Relaxed surfaces of Mo15Se19 (R-3c)

Miller indices refer to the conventional cell with roughly a = 9.5 Å, c = 58.8 Å. A slab's termination, or an adsorbate's site, needn't be the most stable one. Unless it was free, the lattice is the bulk crystal's, which may come from another functional.

A (10-14) slab with C added as an adsorbate (CMo30Se38), relaxed in RPBE with the first 38 atoms held:
69
Lattice="9.8565 0 0 0 22.9698 0 0 0 21.025" pbc="T T F"
Se 6.51 9.381 5.977
Se 3.346 20.866 5.977
Se 8.102 2.643 6.687
Se 1.755 14.128 6.687
Se 3.432 7.487 6.996
Mo 4.284 10.062 6.991
Se 6.425 18.972 6.996
Mo 5.572 21.547 6.991
Se 4.98 1.03 7.089
Se 4.877 12.515 7.089
Se 1.274 0.814 7.351
Se 8.582 12.298 7.351
Mo 0.564 3.289 7.475
Mo 9.293 14.774 7.475
Se 9.848 5.742 7.622
Se 0.009 17.227 7.622
Se 6.25 5.566 7.989
Se 1.93 10.534 7.961
Se 3.607 17.051 7.989
Se 7.927 22.019 7.961
Mo 5.729 8.091 8.079
Mo 4.127 19.576 8.079
Mo 6.487 10.774 8.164
Mo 3.37 22.259 8.164
Se 2.971 3.767 8.37
Se 6.885 15.252 8.37
Mo 8.907 1.416 8.789
Mo 0.95 12.901 8.789
Mo 8.304 4.095 8.857
Mo 1.552 15.58 8.857
Mo 4.069 11.428 9.24
Mo 5.788 22.913 9.24
Mo 4.069 6.109 9.285
Mo 3.375 8.768 9.263
Se 7.941 8.768 9.263
Mo 5.788 17.594 9.285
Se 1.916 20.253 9.263
Mo 6.481 20.253 9.263
Mo 1.537 1.962 9.719
Mo 0.942 4.628 9.741
Mo 8.305 13.444 9.668
Mo 8.921 16.114 9.739
C 3.62 0.08 9.917
Se 6.854 2.289 10.129
Se 2.976 13.769 10.145
Mo 6.482 6.766 10.364
Mo 5.729 9.446 10.448
Mo 3.389 18.274 10.362
Se 6.249 11.97 10.534
Se 7.963 18.489 10.507
Se 1.925 7.004 10.558
Mo 4.085 20.993 10.552
Se 9.813 0.315 10.927
Se 9.849 11.794 10.903
Mo 9.25 2.766 11.053
Mo 0.57 14.248 11.052
Se 8.571 5.255 11.172
Se 1.288 16.723 11.176
Se 4.865 5.026 11.44
Se 4.987 16.519 11.433
Mo 4.277 7.48 11.537
Se 3.429 10.051 11.528
Mo 5.628 18.971 11.49
Se 6.432 21.555 11.516
Se 3.506 0.622 11.647
Se 8.108 14.887 11.842
Se 1.671 3.453 11.894
Se 6.5 8.157 12.555
Se 3.411 19.6 12.589

A (10-14) slab with C added as an adsorbate (CMo30Se38), relaxed in RPBE with the first 38 atoms held:
69
Lattice="9.8565 0 0 0 22.9698 0 0 0 21.025" pbc="T T F"
Se 6.51 9.381 5.977
Se 3.346 20.866 5.977
Se 8.102 2.643 6.687
Se 1.755 14.128 6.687
Se 3.432 7.487 6.996
Mo 4.284 10.062 6.991
Se 6.425 18.972 6.996
Mo 5.572 21.547 6.991
Se 4.98 1.03 7.089
Se 4.877 12.515 7.089
Se 1.274 0.814 7.351
Se 8.582 12.298 7.351
Mo 0.564 3.289 7.475
Mo 9.293 14.774 7.475
Se 9.848 5.742 7.622
Se 0.009 17.227 7.622
Se 6.25 5.566 7.989
Se 1.93 10.534 7.961
Se 3.607 17.051 7.989
Se 7.927 22.019 7.961
Mo 5.729 8.091 8.079
Mo 4.127 19.576 8.079
Mo 6.487 10.774 8.164
Mo 3.37 22.259 8.164
Se 2.971 3.767 8.37
Se 6.885 15.252 8.37
Mo 8.907 1.416 8.789
Mo 0.95 12.901 8.789
Mo 8.304 4.095 8.857
Mo 1.552 15.58 8.857
Mo 4.069 11.428 9.24
Mo 5.788 22.913 9.24
Mo 4.069 6.109 9.285
Mo 3.375 8.768 9.263
Se 7.941 8.768 9.263
Mo 5.788 17.594 9.285
Se 1.916 20.253 9.263
Mo 6.481 20.253 9.263
Mo 1.551 1.961 9.674
Mo 0.944 4.644 9.749
Mo 8.323 13.458 9.674
Mo 8.917 16.123 9.742
Se 6.883 2.292 10.147
Se 2.998 13.756 10.144
Mo 6.465 6.74 10.317
Mo 3.378 18.258 10.362
Mo 4.128 20.932 10.447
Se 3.61 0.487 10.535
Se 6.252 12.013 10.537
Se 1.954 7.008 10.605
Mo 5.845 9.5 10.619
Se 7.926 18.487 10.568
Se 0.008 0.315 10.905
C 3.709 9.666 10.946
Se 0.008 11.803 10.914
Mo 9.284 2.777 11.04
Mo 0.584 14.259 11.046
Se 8.616 5.262 11.169
Se 1.282 16.731 11.176
Se 4.994 16.513 11.442
Se 4.873 5.033 11.452
Mo 5.574 18.967 11.541
Se 6.428 21.539 11.527
Mo 4.328 7.473 11.633
Se 1.755 3.398 11.841
Se 8.124 14.889 11.852
Se 6.685 7.974 12.541
Se 3.353 19.644 12.557
Se 4.108 9.951 12.711

A (10-14) slab with C added as an adsorbate (CMo30Se38), relaxed in RPBE with the first 38 atoms held:
69
Lattice="9.8565 0 0 0 22.9698 0 0 0 21.025" pbc="T T F"
Se 6.51 9.381 5.977
Se 3.346 20.866 5.977
Se 8.102 2.643 6.687
Se 1.755 14.128 6.687
Se 3.432 7.487 6.996
Mo 4.284 10.062 6.991
Se 6.425 18.972 6.996
Mo 5.572 21.547 6.991
Se 4.98 1.03 7.089
Se 4.877 12.515 7.089
Se 1.274 0.814 7.351
Se 8.582 12.298 7.351
Mo 0.564 3.289 7.475
Mo 9.293 14.774 7.475
Se 9.848 5.742 7.622
Se 0.009 17.227 7.622
Se 6.25 5.566 7.989
Se 1.93 10.534 7.961
Se 3.607 17.051 7.989
Se 7.927 22.019 7.961
Mo 5.729 8.091 8.079
Mo 4.127 19.576 8.079
Mo 6.487 10.774 8.164
Mo 3.37 22.259 8.164
Se 2.971 3.767 8.37
Se 6.885 15.252 8.37
Mo 8.907 1.416 8.789
Mo 0.95 12.901 8.789
Mo 8.304 4.095 8.857
Mo 1.552 15.58 8.857
Mo 4.069 11.428 9.24
Mo 5.788 22.913 9.24
Mo 4.069 6.109 9.285
Mo 3.375 8.768 9.263
Se 7.941 8.768 9.263
Mo 5.788 17.594 9.285
Se 1.916 20.253 9.263
Mo 6.481 20.253 9.263
Mo 1.557 1.947 9.665
Mo 0.946 4.623 9.744
Mo 8.306 13.47 9.668
Mo 8.921 16.124 9.745
Se 2.995 13.8 10.133
Se 6.9 2.266 10.16
Mo 6.542 6.676 10.309
Mo 3.373 18.255 10.362
Se 3.614 0.485 10.537
Mo 5.789 9.46 10.541
Mo 4.126 20.931 10.45
Se 1.948 6.931 10.592
Se 6.294 11.919 10.565
Se 7.925 18.488 10.564
Se 0.023 0.296 10.897
Se 9.822 11.815 10.929
Mo 9.296 2.749 11.049
Mo 0.585 14.264 11.041
Se 8.629 5.233 11.181
Se 1.267 16.74 11.179
Se 5.021 4.755 11.257
Se 2.901 10.571 11.35
Se 4.989 16.509 11.435
C 3.861 9.01 11.453
Mo 5.574 18.965 11.536
Se 6.427 21.537 11.528
Mo 4.383 7.191 11.597
Se 1.757 3.38 11.844
Se 8.117 14.882 11.851
Se 6.639 8.004 12.537
Se 3.35 19.641 12.554
